Relaxed structures from a DFT study of these cases:
- tetrakis(dimethylamido)hafnium adsorbed on a full inhibitor layer of 3-hexyne (bound by hexyne → C6H9* + ½ H2; 2.7 per nm²) on bare Cu(111)
- the reaction Hf(NMe2)4 → C8H23HfN4* + H* (by C-H scission; Hf(NMe2)4 = tetrakis(dimethylamido)hafnium) at a full inhibitor layer of 3-hexyne (bound by hexyne → C6H9* + ½ H2; 2.7 per nm²) on bare Cu(111)
- the reaction Hf(NMe2)4 → Hf(NMe2)3* + NMe2* (Hf(NMe2)4 = tetrakis(dimethylamido)hafnium) at a full inhibitor layer of 3-hexyne (bound by hexyne → C6H9* + ½ H2; 2.7 per nm²) on bare Cu(111)
- tetrakis(dimethylamido)hafnium adsorbed on a full inhibitor layer of 3-hexyne (bound by hexyne → C6H9* + ½ H2; 2.7 per nm²), less one molecule per cell, on bare Cu(111)
- the reaction Hf(NMe2)4 → C8H23HfN4* + H* (by C-H scission; Hf(NMe2)4 = tetrakis(dimethylamido)hafnium) at a full inhibitor layer of 3-hexyne (bound by hexyne → C6H9* + ½ H2; 2.7 per nm²), less one molecule per cell, on bare Cu(111)
- the reaction Hf(NMe2)4 → Hf(NMe2)3* + NMe2* (Hf(NMe2)4 = tetrakis(dimethylamido)hafnium) at a full inhibitor layer of 3-hexyne (bound by hexyne → C6H9* + ½ H2; 2.7 per nm²), less one molecule per cell, on bare Cu(111)

They can include metastable forms and reference structures, such as a clean host or a free molecule. Learned potentials proposed many of the starting structures, and made any amorphous part.

A slab (C18Cu108H27), relaxed in r2SCAN+rVV10 with the first 54 atoms held:
153
Lattice="13.0813 0 0 -6.5407 11.3288 0 0 0 25" pbc="T T F"
Cu 2.907 0 6
Cu 7.267 0 6
Cu 11.628 0 6
Cu 0.727 1.259 6
Cu 5.087 1.259 6
Cu 9.448 1.259 6
Cu -1.454 2.518 6
Cu 2.907 2.518 6
Cu 7.267 2.518 6
Cu 0.727 3.776 6
Cu 5.087 3.776 6
Cu 9.448 3.776 6
Cu -1.454 5.035 6
Cu 2.907 5.035 6
Cu 7.267 5.035 6
Cu -3.634 6.294 6
Cu 0.727 6.294 6
Cu 5.087 6.294 6
Cu -1.454 7.553 6
Cu 2.907 7.553 6
Cu 7.267 7.553 6
Cu -3.634 8.811 6
Cu 0.727 8.811 6
Cu 5.087 8.811 6
Cu -5.814 10.07 6
Cu -1.453 10.07 6
Cu 2.907 10.07 6
Cu 1.454 0 8.056
Cu 5.814 0 8.056
Cu 10.174 0 8.056
Cu -0.727 1.259 8.056
Cu 3.634 1.259 8.056
Cu 7.994 1.259 8.056
Cu 1.454 2.518 8.056
Cu 5.814 2.518 8.056
Cu 10.174 2.518 8.056
Cu -0.727 3.776 8.056
Cu 3.634 3.776 8.056
Cu 7.994 3.776 8.056
Cu -2.907 5.035 8.056
Cu 1.454 5.035 8.056
Cu 5.814 5.035 8.056
Cu -0.727 6.294 8.056
Cu 3.634 6.294 8.056
Cu 7.994 6.294 8.056
Cu -2.907 7.553 8.056
Cu 1.454 7.553 8.056
Cu 5.814 7.553 8.056
Cu -5.087 8.811 8.056
Cu -0.727 8.811 8.056
Cu 3.634 8.811 8.056
Cu -2.907 10.07 8.056
Cu 1.454 10.07 8.056
Cu 5.814 10.07 8.056
Cu 4.366 0.001 10.107
Cu 2.19 1.23 10.11
Cu 6.521 1.247 10.122
Cu 10.9 1.24 10.079
Cu 0.014 2.503 10.108
Cu 4.382 2.529 10.13
Cu 8.734 2.501 10.075
Cu -2.152 3.774 10.112
Cu 2.163 3.761 10.083
Cu 6.537 3.774 10.072
Cu 0 5.024 10.145
Cu 4.32 5.041 10.123
Cu 8.706 5.014 10.109
Cu -2.168 6.259 10.094
Cu 2.171 6.295 10.083
Cu 6.529 6.276 10.139
Cu 0.001 7.531 10.101
Cu 4.359 7.527 10.116
Cu 8.692 7.529 10.112
Cu -2.191 8.807 10.085
Cu 2.168 8.821 10.073
Cu 6.541 8.775 10.111
Cu -4.356 10.067 10.109
Cu -0.031 10.085 10.118
Cu 4.353 10.064 10.077
Cu 2.142 11.323 10.123
Cu 6.529 11.299 10.08
Cu 0.75 1.162 12.113
Cu 9.472 1.247 12.125
Cu 11.633 2.436 12.107
Cu 2.911 2.516 12.085
Cu 7.314 2.516 12.064
Cu 9.483 3.731 12.114
Cu -3.599 6.252 12.096
Cu -1.468 7.541 12.085
Cu 2.881 7.623 12.11
Cu -3.667 8.758 12.111
Cu 0.722 8.824 12.082
Cu 5.05 8.847 12.101
Cu -5.803 10.049 12.118
Cu 2.905 10.085 12.126
Cu 5.093 11.302 12.134
Cu 7.273 0.001 12.24
Cu 5.078 1.373 12.227
Cu 0.718 3.606 12.213
Cu 5.113 3.863 12.161
Cu 2.803 5.038 12.158
Cu 7.352 4.957 12.176
Cu 4.957 6.342 12.231
Cu 0.754 6.403 12.19
Cu -1.513 9.972 12.19
Cu -3.577 11.307 12.206
Cu -1.454 5.022 12.263
Cu 7.248 7.542 12.251
C 1.37 5.061 13.636
C 0.034 4.765 13.702
C 5.943 5.049 13.686
C -2.1 11.286 13.706
C 5.774 0.174 13.759
C 6.316 6.345 13.763
C 7.009 0.078 14.37
C -1.111 4.978 14.441
C 6.987 7.388 14.372
H 6.436 8.31 14.547
H 7.559 0.999 14.55
H -1.793 4.149 14.61
H 3.212 5.324 14.716
H 2.61 0.348 14.768
H 4.747 3.622 14.755
H 0.389 9.298 14.794
C 5.663 4.199 14.919
C 2.176 5.046 14.925
H 8.71 6.231 14.906
H -0.628 7.008 14.949
H 2.483 2.909 14.962
H 6.462 3.448 14.956
H -4.123 7.98 15.011
C -2.942 11.255 14.977
H 1.972 10.034 15.074
C 8.237 7.177 15.18
H -3.12 10.195 15.198
C 0.895 10.197 15.155
C -1.244 6.186 15.323
H -2.274 6.534 15.385
C 2.121 3.697 15.631
H 1.771 5.833 15.576
H 4.468 1.658 15.947
H 1.096 3.443 15.909
C 4.225 0.62 16.18
C 5.589 4.953 16.24
H 4.836 5.743 16.207
H 0.652 10.325 16.217
H -0.913 5.947 16.342
H 8.006 7.153 16.253
H 5.145 0.125 16.492
H 2.737 3.698 16.533
H 6.545 5.415 16.484
H 3.532 0.615 17.024
H 5.33 4.268 17.05
